Relaxed structures: amorphous In32Sn28Zn20Zr20 oxide

A learned potential made each cell by melting and quenching, and DFT then relaxed it at 0 K.

A cell of the glass, with its volume free (In12O64Sn11Zn8Zr8), relaxed in r2SCAN+rVV10:
103
Lattice="10.903 0 0 0 10.903 0 0 0 10.903" pbc="T T T"
Sn 9.584 7.946 0.043
O 2.265 1.652 0.253
Sn 4.679 8.294 0.271
O 3.218 9.777 0.268
O 9.798 1.065 0.503
O 4.046 4.166 0.592
O 5.933 6.688 0.74
O 0.105 9.247 0.715
Zn 6.903 10.733 0.701
O 8.223 9.204 0.849
O 4.965 1.059 0.945
O 7.088 3.277 1.315
Zr 0.277 2.289 1.514
O 3.202 7.283 1.518
Zr 3.146 0.457 1.602
Sn 2.568 5.32 1.637
O 8.944 6.821 1.614
In 5.065 3.051 2.002
O 5.562 9.006 2.002
In 9.577 10.424 1.974
In 1.326 8.237 2.069
O 1.618 3.597 2.182
O 9.702 3.721 2.197
O 0.825 6.215 2.311
O 7.659 0.523 2.377
Sn 7.03 7.244 2.422
O 1.255 0.793 2.478
O 2.7 9.696 2.926
Zr 7.998 2.467 3.048
Sn 9.864 5.559 2.953
O 3.69 4.721 3.223
O 3.844 1.762 3.273
O 9.92 1.471 3.368
O 10.669 9.316 3.427
O 7.804 5.646 3.53
Sn 4.313 8.639 3.591
O 7.933 8.653 3.689
O 6.192 3.292 3.805
O 5.501 7.027 3.852
Zn 7.042 10.34 3.994
In 2.455 3.108 4.147
In 1.266 10.519 4.356
O 2.832 7.602 4.484
O 5.168 10.162 4.548
O 10.248 6.572 4.601
Zn 5.348 1.721 4.751
O 8.704 3.44 4.819
O 7.264 1.103 4.917
In 3.905 5.891 4.931
Sn 9.484 8.317 4.948
O 0.615 4.001 4.967
Sn 10.382 2.373 5.153
O 1.364 1.502 5.254
Zr 7.209 4.781 5.376
O 3.23 4.126 5.888
O 0.201 9.074 5.942
O 2.61 10.137 5.982
Zn 1.988 8.284 6.243
O 4.246 1.662 6.386
O 5.414 5.527 6.41
O 9.828 1.195 6.611
O 6.542 3.183 6.647
O 8.306 5.701 6.635
O 8.475 8.919 6.599
In 4.654 10.398 6.592
Zn 1.405 4.42 6.741
In 7.783 1.467 6.98
O 2.837 6.814 7.079
O 5.456 8.556 7.109
In 2.194 1.014 7.211
Zr 4.685 3.525 7.411
O 6.407 0.061 7.719
Sn 4.705 6.851 7.881
In 10.325 9.392 7.858
O 2.031 2.927 7.99
O 0.564 5.37 8.126
Zr 7.183 9.063 8.315
O 3.549 10.762 8.464
In 8.048 5.803 8.619
O 1.181 8.495 8.569
O 0.739 0.24 8.658
O 8.788 2.578 8.661
O 3.884 5.062 8.716
O 6.445 7.104 8.864
O 8.926 10.527 8.864
Zr 1.769 6.611 9.091
O 8.894 7.859 9.055
O 4.374 2.507 9.167
O 6.412 4.313 9.156
Sn 10.082 1.252 9.403
Zn 2.154 9.87 9.544
In 5.131 0.638 9.628
O 3.723 7.506 9.597
Zr 2.575 3.226 9.922
Zn 10.677 4.781 9.96
O 5.935 9.547 10.089
O 7.059 1.25 10.206
O 0.289 2.907 10.275
Sn 7.609 3.151 10.268
O 8.793 4.837 10.287
Zn 5.263 5.26 10.404
O 0.159 6.743 10.43
O 1.918 5.066 10.608

A cell of the glass, with its volume free (In12O61Sn11Zn7Zr7), relaxed in r2SCAN+rVV10:
98
Lattice="10.8425 0 0 0 10.8425 0 0 0 10.8425" pbc="T T T"
O 9.73 7.758 0.235
O 5.732 0.711 0.303
O 1.003 5.378 0.354
O 8.954 4.844 0.491
O 8.516 1.866 0.641
O 6.316 4.139 0.603
O 3.838 9.288 0.602
O 0.045 10.31 0.732
O 0.502 2.699 0.839
O 2.784 0.866 0.893
O 1.52 7.797 1.228
O 3.608 4.197 1.275
O 4.517 6.671 1.344
Sn 7.221 0.41 1.489
In 8.371 6.68 1.619
In 2.041 9.958 1.679
Sn 7.94 3.443 1.814
In 10.256 1.223 1.871
In 2.325 2.627 1.992
O 6.973 8.17 1.995
In 2.501 6.079 2.098
Zn 10.481 8.77 2.089
Zn 5.391 5.124 2.282
In 4.874 8.505 2.405
O 8.818 10.436 2.423
O 6.852 2.003 2.833
O 7.438 5.139 2.848
O 1.089 1.279 3.139
O 9.433 2.858 3.092
O 6.11 10.284 3.093
O 9.384 7.613 3.2
O 3.506 9.949 3.186
O 2.055 4.474 3.384
O 0.943 9.323 3.429
O 3.275 7.359 3.641
O 3.796 2.301 3.686
Zr 7.847 9.052 3.863
Sn 4.577 0.511 4.095
O 5.013 5.03 4.207
In 8.289 1.984 4.574
O 6.797 7.586 4.729
Zr 2.306 8.864 4.845
Zr 3.328 3.96 4.854
Zn 7.113 5.075 4.916
Zn 10.133 6.989 4.908
Zn 4.831 6.933 5.012
O 8.236 10.814 5.006
In 1.144 1.188 5.182
O 4.434 8.839 5.358
O 2.959 0.063 5.469
O 1.025 7.226 5.617
O 9.011 8.548 5.686
O 5.505 0.65 5.809
O 7.383 3.325 5.799
O 8.832 5.878 5.86
O 10.024 1.693 6.113
O 1.947 2.89 6.066
O 0.496 10.181 6.118
O 3.299 5.77 6.382
O 4.457 3.301 6.619
O 6.028 6.11 6.588
Zr 9.395 10.329 6.6
Zr 7.557 7.509 6.818
Zr 4.392 10.033 6.998
In 6.228 2.19 7.115
O 2.633 8.698 7.09
O 6.411 9.191 7.101
Sn 1.904 6.822 7.394
Zn 9.562 5.469 7.572
Sn 4.786 5.041 7.653
O 8.033 1.019 7.8
In 2.681 2.54 8.033
Zn 1.361 10.074 7.965
Sn 9.797 2.086 8.068
O 2.893 0.341 8.301
O 8.645 9.155 8.251
O 5.446 0.69 8.384
O 0.352 5.981 8.458
O 8.097 6.463 8.513
O 10.405 0.25 8.615
O 6.066 3.681 8.695
O 0.679 2.874 8.8
O 3.235 4.507 8.831
Sn 6.903 10.233 8.811
O 9.171 3.842 8.87
O 0.505 8.743 9.134
O 4.99 9.298 9.159
O 2.593 7.091 9.309
O 5.353 5.92 9.548
In 7.412 4.947 9.702
O 3.779 2.263 9.844
Sn 9.767 9.616 10.003
Zr 4.071 0.268 10.229
Sn 0.794 7.137 10.294
In 4.353 7.623 10.251
Sn 4.541 3.979 10.37
Sn 10.753 3.985 10.355
O 7.891 10.142 10.566

A cell of the glass, with its volume free (In12O62Sn10Zn8Zr8), relaxed in r2SCAN+rVV10:
100
Lattice="10.8449 0 0 0 10.8449 0 0 0 10.8449" pbc="T T T"
Zr 5.372 8.914 0.019
O 5.933 5.061 0.098
Sn 2.598 3.792 0.223
In 7.745 6.153 0.174
In 10.133 8.737 0.165
O 9.654 10.696 0.17
Sn 0.561 0.824 0.303
In 7.696 0.534 0.382
In 9.748 3.607 0.509
O 2.382 1.776 0.566
O 0.978 7.629 0.587
O 5.84 1.785 0.737
O 0.834 4.719 0.698
O 4.098 10.333 1
O 6.455 7.484 1.19
O 3.907 7.82 1.167
Zr 4.678 5.833 1.423
O 8.189 2.351 1.498
Zr 2.351 9.076 1.536
O 9.153 5.364 1.597
O 10.83 2.154 1.688
O 6.716 10.087 1.742
O 3.821 3.983 1.804
Zn 0.317 6.194 2.01
O 9.351 8.264 2.058
O 0.869 10.502 2.148
Sn 6.494 2.538 2.541
O 6.277 4.494 2.841
Sn 7.434 8.469 2.854
Zn 4.996 10.54 2.881
O 1.479 7.806 3.021
O 4.848 1.615 3.305
O 1.69 3.557 3.517
O 4.333 6.383 3.548
O 3.283 9.517 3.529
Zr 0.56 1.714 3.563
Zn 3.534 3.097 3.572
In 8.701 5.253 3.639
In 10.576 9.206 3.613
O 7.242 6.735 3.812
O 10.639 5.907 3.89
O 6.008 9.342 4.149
O 7.245 1.799 4.333
O 8.62 9.212 4.347
O 2.306 1.152 4.42
Sn 2.97 7.582 4.386
O 10.19 3.174 4.518
O 10.417 0.308 4.633
Sn 5.827 5.394 4.703
Sn 0.894 4.573 4.987
O 4.507 3.887 5.161
In 7.415 10.607 5.208
O 7.64 4.532 5.303
Zn 5.515 2.232 5.438
Zr 3.235 10.612 5.449
O 1.962 6.276 5.546
O 0.614 8.793 5.561
In 8.624 2.701 5.796
Zn 5.614 8.423 5.877
O 5.036 0.364 5.974
O 3.605 8.599 6.007
O 5.635 6.591 6.233
O 1.824 3.491 6.535
O 10.631 5.2 6.6
In 0.028 10.552 6.643
Sn 0.428 7.148 6.674
O 7.893 1.011 6.772
O 6.791 9.432 7.089
O 10.558 1.653 7.163
O 9.311 7.334 7.175
O 2.131 10.655 7.185
O 5.391 2.58 7.414
Zr 3.629 3.598 7.696
O 8.976 3.561 7.658
In 6.097 0.626 7.941
Zr 0.312 3.389 7.991
O 3.826 5.398 8.036
Zr 8.837 5.466 8.174
Zn 5.231 6.601 8.182
O 9.588 10.006 8.235
O 1.415 7.699 8.336
Sn 8.127 8.57 8.377
Zn 9.102 1.195 8.531
O 7.113 6.695 8.643
In 2.806 9.325 8.636
O 1.979 3.561 9.124
O 10.649 5.218 9.071
O 4.449 8.145 9.248
O 4.519 10.772 9.232
O 7.362 1.556 9.422
O 10.534 2.185 9.825
O 4.292 2.985 9.796
In 1.421 6.255 9.882
O 9.103 7.418 9.892
O 7.102 9.521 9.916
O 8.268 4.407 9.953
Zn 6.448 3.336 10.059
O 1.673 10.046 10.429
Sn 4.162 1.195 10.718
O 3.21 5.69 10.768

A cell of the glass, with its volume free (In12O61Sn11Zn7Zr7), relaxed in r2SCAN+rVV10:
98
Lattice="10.6977 0 0 0 10.6977 0 0 0 10.6977" pbc="T T T"
Sn 5.546 1.645 0.262
O 8.352 8.186 0.51
Zn 4.587 5.312 0.648
O 8.192 5.365 0.581
O 3.692 9.078 0.644
O 0.863 2.751 0.718
Zn 3.18 0.199 0.94
Zr 7.842 10.044 1.022
O 7.395 1.667 1.273
O 3.05 6.51 1.331
Zn 9.897 6.833 1.311
O 5.861 6.757 1.402
O 0.573 8.337 1.482
O 9.66 0.209 1.604
O 0.555 5.283 1.67
O 5.773 4.082 1.889
O 1.694 0.498 1.997
O 4.675 1.336 2.05
O 2.885 3.834 2.246
In 4.514 8.014 2.292
Sn 7.143 5.593 2.436
O 6.635 9.196 2.507
Zr 0.321 9.845 2.736
Zr 1.276 2.413 2.835
O 8.754 6.67 2.934
Sn 2.078 5.696 2.951
In 8.079 2.415 3.132
O 10.079 2.984 3.155
Sn 4.541 3.084 3.158
O 4.036 9.68 3.418
In 5.847 0.044 3.684
O 3.551 6.756 3.803
O 7.922 0.534 3.903
Zn 7.718 8.049 3.904
O 7.939 4.353 4.016
O 0.568 6.506 4.084
O 9.512 9.162 4.106
O 0.849 0.806 4.216
O 6.039 2.204 4.236
O 3.088 1.996 4.251
In 10.053 4.822 4.29
O 1.501 9.023 4.34
O 1.473 4.11 4.36
O 6.409 6.399 4.404
Zr 2.819 10.591 4.699
O 4.415 4.273 4.793
Sn 0.008 7.989 5.329
Sn 4.565 6.28 5.422
O 7.054 9.113 5.437
O 4.812 0.28 5.61
Sn 8.507 10.496 5.646
Sn 2.779 3.533 5.85
O 9.151 6.811 5.981
Zn 0.515 0.684 6.125
O 9.436 1.471 6.223
Zr 7.612 5.281 6.163
O 4.076 8.132 6.212
Sn 5.795 2.02 6.292
O 9.783 4.491 6.417
O 10.064 9.595 6.615
O 2.155 10.35 6.647
O 7.095 3.431 6.694
O 3.095 5.353 6.711
O 1.513 2.359 6.828
O 5.822 5.932 6.952
O 1.025 7.411 7.015
In 5.671 9.378 6.976
O 6.987 0.514 7.106
O 4.094 2.566 7.178
In 10.235 2.797 7.629
Sn 2.665 8.552 7.648
Zr 10.3 6.1 7.985
In 2.743 1.105 8.336
O 8.26 5.508 8.334
O 4.088 10.011 8.291
In 4.27 5.452 8.465
O 9.28 7.725 8.746
In 10.265 9.57 8.723
O 0.564 0.989 8.821
Zn 7.647 1.111 8.823
O 0.426 4.307 8.752
O 6.357 8.333 8.753
O 3.478 7.329 9.038
O 1.521 9.211 9.214
O 6.239 2.468 9.323
O 8.956 2.589 9.322
O 5.917 5.474 9.75
Zr 7.535 7.072 9.708
In 7.527 4.05 9.753
Zn 4.906 9.093 9.844
O 8.82 10.601 9.796
O 0.592 6.425 9.935
O 3.228 4.502 10.061
O 3.655 1.401 10.211
In 10.204 1.432 10.61
Sn 1.293 4.567 10.568
O 6.189 10.477 10.58
In 2.035 7.805 10.696

A cell of the glass, with its volume free (In12O62Sn10Zn8Zr8), relaxed in r2SCAN+rVV10:
100
Lattice="10.8951 0 0 0 10.8951 0 0 0 10.8951" pbc="T T T"
O 10.29 6.426 0.224
O 7.366 3.496 0.603
Sn 8.923 4.813 0.617
O 8.297 0.882 0.695
O 2.441 5.577 0.71
Zn 0.793 9.991 0.681
O 5.199 10.839 0.752
In 3.855 1.623 1.003
In 10.138 1.959 1.06
O 5.059 5.951 1.274
Zr 1.175 6.981 1.378
In 9.091 8.041 1.413
O 7.185 8.974 1.453
O 7.948 6.266 1.578
In 3.765 9.553 1.647
Zn 6.94 10.828 1.833
O 10.235 9.695 1.994
In 6.181 7.352 2.213
O 1.953 8.689 2.236
O 0.634 1.164 2.416
Zn 7.145 2.869 2.444
O 9.293 3.44 2.357
O 3.608 3.048 2.592
In 3.775 5.068 2.565
O 3.302 0.428 2.743
O 10.588 6.959 2.706
O 6.116 1.271 2.98
Zn 1.855 2.423 3.204
O 2.179 6.202 3.277
O 4.411 8.348 3.325
Zr 10.794 10.649 3.663
O 9.099 0.965 3.945
O 6.911 7.496 4.131
Sn 4.506 1.033 4.208
O 0.535 3.556 4.165
O 7.247 3.659 4.208
O 5.034 5.235 4.311
In 0.19 5.671 4.277
Sn 2.489 8.001 4.259
O 9.072 5.353 4.514
Zr 9.237 3.213 4.581
O 1.436 9.644 4.723
Zr 7.127 5.617 4.926
O 2.806 2.183 5.02
O 9.61 9.437 5.235
In 5.422 8.481 5.408
O 4.438 10.358 5.454
In 4.13 3.867 5.579
O 1.042 7.003 5.56
O 0.219 0.939 5.65
O 5.334 2.038 5.747
Sn 8.651 0.262 5.868
O 3.548 7.541 5.916
O 8.394 2.142 6.21
Sn 1.121 2.719 6.157
O 7 10.069 6.294
O 10.331 3.833 6.387
O 2.29 4.45 6.424
Zn 8.348 8.411 6.419
O 6.735 7.177 6.563
In 0.517 9.816 6.627
Zn 6.793 3.05 6.735
O 7.711 4.772 6.748
Zr 2.055 6.336 7.222
In 5.192 0.355 7.278
O 5.16 4.355 7.322
O 9.567 10.471 7.63
O 9.013 7.328 7.927
O 0.983 8.15 7.914
O 3.456 1.604 8.191
O 0.846 2.521 8.194
Sn 7.41 6.097 8.19
O 1.72 10.511 8.179
O 6.176 2.042 8.312
In 9.93 3.67 8.467
O 4.545 9.712 8.49
O 0.622 5.591 8.649
O 3.27 7.139 8.648
Sn 4.472 3.176 8.781
O 8.831 1.991 9.189
Zr 2.739 9.03 9.183
Sn 10.544 7.325 9.277
Sn 1.76 1.192 9.393
O 3.331 4.649 9.384
O 8.57 4.998 9.435
O 6.054 6.429 9.526
O 7.088 10.768 9.505
Zr 9.102 10.728 9.554
Zn 5.627 9.67 10.124
Sn 7.077 1.93 10.194
O 9.467 8.836 10.225
Zn 1.545 4.304 10.306
Zr 4.263 6.273 10.276
O 0.004 0.569 10.43
O 5.162 2.595 10.598
O 1.211 8.198 10.55
O 2.239 2.475 10.836
O 10.534 3.693 10.77
O 4.138 8.3 10.841
O 2.567 10.591 10.755

A cell of the glass, with its volume free (In12O61Sn11Zn7Zr7), relaxed in r2SCAN+rVV10:
98
Lattice="10.7191 0 0 0 10.7191 0 0 0 10.7191" pbc="T T T"
O 3.917 3.572 0.154
O 1.55 5.453 0.217
Sn 8.566 2.994 0.427
O 0.153 7.77 0.429
O 8.303 6.642 0.489
O 6.545 9.129 0.944
In 2.074 3.572 1.016
Sn 5.894 0.435 1.122
O 9.783 1.595 1.303
Zr 10.492 5.77 1.312
In 8.585 8.607 1.27
Sn 2.105 8.109 1.387
O 5.884 5.161 1.609
O 4.203 10.023 1.572
O 7.155 2.126 1.73
O 4.523 1.738 1.902
O 8.863 4.352 1.908
O 1.633 9.91 2.094
O 1.612 1.911 2.227
Sn 7.625 5.865 2.314
O 0.656 4.245 2.425
Zn 0.088 0.267 2.456
O 3.786 7.414 2.509
O 1.31 6.723 2.606
In 5.566 3.383 2.687
Zr 3.064 0.6 2.795
O 9.388 6.916 2.766
O 9.214 9.875 2.798
Zr 5.261 8.831 2.947
Zn 8.402 1.077 2.966
O 6.903 7.555 3.129
O 6.411 10.641 3.154
O 3.677 4.277 3.304
Sn 2.87 6.108 3.79
Zr 0.779 3.074 4.029
O 6.961 4.874 4.016
Zn 9.169 8.393 4.1
O 3.599 9.911 4.072
O 10.522 1.262 4.201
O 5.327 2.443 4.626
O 2.521 1.914 4.686
O 8.053 1.91 4.831
Zn 6.198 6.572 4.768
O 5.186 8.248 4.901
O 1.854 4.714 4.997
O 10.089 4.399 5.071
In 6.362 0.618 5.154
O 2.042 7.345 5.24
Zr 4.049 3.726 5.448
O 4.329 5.815 5.386
O 8.127 9.726 5.432
In 8.057 3.983 5.525
O 9.728 7.443 5.732
Sn 3.483 8.858 5.79
Sn 0.464 6.029 5.89
In 9.456 0.696 5.978
O 4.844 10.619 6.363
O 1.962 9.955 6.501
Sn 2.156 1.191 6.586
O 6.971 6.861 6.568
O 5.834 4.334 6.717
O 0.266 1.903 6.892
O 2.884 3.067 6.957
Sn 8.242 8.385 6.974
O 7.399 1.211 7.378
Sn 5.169 6.232 7.372
O 4.034 7.926 7.52
O 8.588 4.171 7.573
O 0.758 5.261 7.718
O 9.612 9.994 7.701
Zn 6.893 3.159 8.077
Zr 5.362 0.431 8.252
O 3.149 0.786 8.329
O 1.328 7.946 8.258
O 6.996 9.408 8.312
In 10.528 3.462 8.381
O 5.205 2.38 8.496
O 9.116 7.413 8.519
O 3.875 5.214 8.645
In 2.804 9.415 8.94
Sn 8.276 0.236 8.987
In 3.3 2.917 8.985
In 2.107 6.242 9.126
In 8.257 5.691 9.249
O 6.153 6.574 9.228
Zr 10.558 8.731 9.329
O 9.326 1.919 9.444
O 4.697 9.887 9.64
O 1.344 2.727 9.808
Zn 5.992 8.454 9.863
O 1.076 10.255 9.857
O 7.124 3.966 9.969
O 6.703 0.884 10.075
O 9.811 4.503 10.213
In 5.277 5.008 10.386
O 3.036 7.803 10.401
O 9.121 9.85 10.409
Zn 0.297 1.147 10.483
